Relaxed surfaces of PtBi (P63/mmc)

Miller indices refer to the conventional cell with roughly a = 4.4 Å, c = 5.5 Å. A slab's termination, or an adsorbate's site, needn't be the most stable one. Unless it was free, the lattice is the bulk crystal's, which may come from another functional.

A (11-20) slab (14 Bi and 14 Pt atoms), relaxed in r2SCAN:
28
Lattice="5.5388 0 0 0 7.5873 0 0 0 27.6016" pbc="T T F"
Bi 1.385 1.397 7.195
Bi 4.154 6.19 7.195
Pt 0 3.794 7.575
Pt 2.769 3.794 7.575
Pt 0 0 9.289
Pt 2.769 0 9.289
Bi 4.154 2.459 9.513
Bi 1.385 5.128 9.513
Bi 1.385 1.229 11.583
Bi 4.154 6.358 11.583
Pt 0 3.794 11.664
Pt 2.769 3.794 11.664
Pt 0 0 13.801
Pt 2.769 0 13.801
Bi 4.154 2.492 13.801
Bi 1.385 5.095 13.801
Pt 0 3.794 15.937
Pt 2.769 3.794 15.937
Bi 1.385 1.229 16.019
Bi 4.154 6.358 16.019
Bi 4.154 2.459 18.088
Bi 1.385 5.128 18.088
Pt 0 0 18.313
Pt 2.769 0 18.313
Pt 0 3.794 20.027
Pt 2.769 3.794 20.027
Bi 1.385 1.397 20.406
Bi 4.154 6.19 20.406

A (10-10) slab (8 Bi and 8 Pt atoms), relaxed in r2SCAN:
16
Lattice="4.3805 0 0 0 5.5388 0 0 0 28.37" pbc="T T F"
Bi 0 4.154 7.411
Pt 2.19 0.003 8.59
Pt 2.19 2.767 8.59
Bi 0 1.385 9.705
Bi 2.19 4.154 11.07
Pt 0 0.003 12.29
Pt 0 2.766 12.29
Bi 2.19 1.385 13.548
Bi 0 4.154 14.822
Pt 2.19 2.773 16.08
Pt 2.19 5.535 16.08
Bi 0 1.385 17.3
Bi 2.19 4.154 18.665
Pt 0 2.772 19.78
Pt 0 5.536 19.78
Bi 2.19 1.385 20.959

A (21-30) slab (16 Bi and 16 Pt atoms), relaxed in r2SCAN:
32
Lattice="5.5388 0 0 0 11.5898 0 0 0 25.4529" pbc="T T F"
Bi 4.154 10.675 7.396
Pt 0 8.34 8.088
Pt 2.769 8.34 8.088
Bi 1.385 5.91 8.153
Bi 4.154 3.256 8.64
Pt 2.775 0.837 9.184
Pt 5.533 0.837 9.184
Bi 1.385 10.041 9.705
Bi 4.154 7.39 10.238
Pt 0.004 4.948 10.505
Pt 2.765 4.948 10.505
Bi 1.385 2.509 10.964
Bi 4.154 11.563 11.547
Pt 0.002 9.097 12.094
Pt 2.767 9.097 12.094
Bi 1.385 6.599 12.52
Bi 4.154 4.163 12.933
Pt 2.772 1.665 13.359
Pt 5.536 1.665 13.359
Bi 1.385 10.789 13.906
Bi 4.154 8.252 14.489
Pt 2.773 5.814 14.948
Pt 5.535 5.814 14.948
Bi 1.385 3.372 15.215
Bi 4.154 0.721 15.748
Pt 0.006 9.924 16.269
Pt 2.764 9.924 16.269
Bi 1.385 7.506 16.813
Bi 4.154 4.852 17.3
Pt 0 2.422 17.365
Pt 2.77 2.422 17.365
Bi 1.385 0.087 18.057

A (20-21) slab (28 Bi and 28 Pt atoms), relaxed in r2SCAN:
56
Lattice="8.761 0 0 2.1903 11.7091 0 0 0 27.0215" pbc="T T F"
Bi 2.174 4.223 7.569
Bi 6.584 4.228 7.566
Pt 2.176 11.605 7.983
Pt 4.381 2.597 8.367
Pt 8.755 2.562 8.372
Bi 2.31 0.857 8.851
Bi 6.449 0.869 8.899
Pt 4.376 5.224 9.078
Pt 8.765 5.199 9.097
Bi 2.184 9.247 9.128
Bi 6.576 9.387 9.169
Pt 4.418 7.77 9.974
Pt 8.721 7.758 9.981
Bi 2.194 6.074 10.624
Bi 6.565 6.085 10.612
Pt 4.441 10.418 10.789
Pt 8.703 10.416 10.805
Bi 4.38 3.099 11.089
Bi 8.764 3.075 11.06
Pt 2.177 1.368 11.668
Pt 6.586 1.379 11.73
Bi 2.185 11.322 12.382
Bi 6.575 11.386 12.447
Pt 2.189 3.999 12.667
Pt 6.577 4.016 12.676
Bi 4.388 8.339 12.742
Bi 8.751 8.336 12.751
Pt 2.193 6.627 13.504
Pt 6.568 6.635 13.518
Bi 4.373 4.923 14.28
Bi 8.771 4.926 14.27
Pt 2.184 9.246 14.345
Pt 6.572 9.263 14.354
Bi 2.186 1.876 14.575
Bi 6.576 1.94 14.64
Pt 8.746 0.174 15.292
Pt 4.394 0.185 15.353
Bi 4.381 10.163 15.933
Bi 8.758 10.186 15.962
Pt 4.32 2.844 16.233
Pt 8.819 2.846 16.217
Bi 2.196 7.177 16.409
Bi 6.567 7.187 16.398
Pt 4.343 5.492 17.047
Pt 8.802 5.504 17.041
Bi 2.185 3.875 17.853
Bi 6.577 4.015 17.894
Pt 4.385 8.038 17.944
Pt 8.757 8.063 17.925
Bi 8.883 0.684 18.123
Bi 4.26 0.696 18.171
Pt 8.767 10.7 18.65
Pt 4.38 10.664 18.655
Pt 6.585 1.657 19.038
Bi 2.177 9.033 19.456
Bi 6.587 9.039 19.452
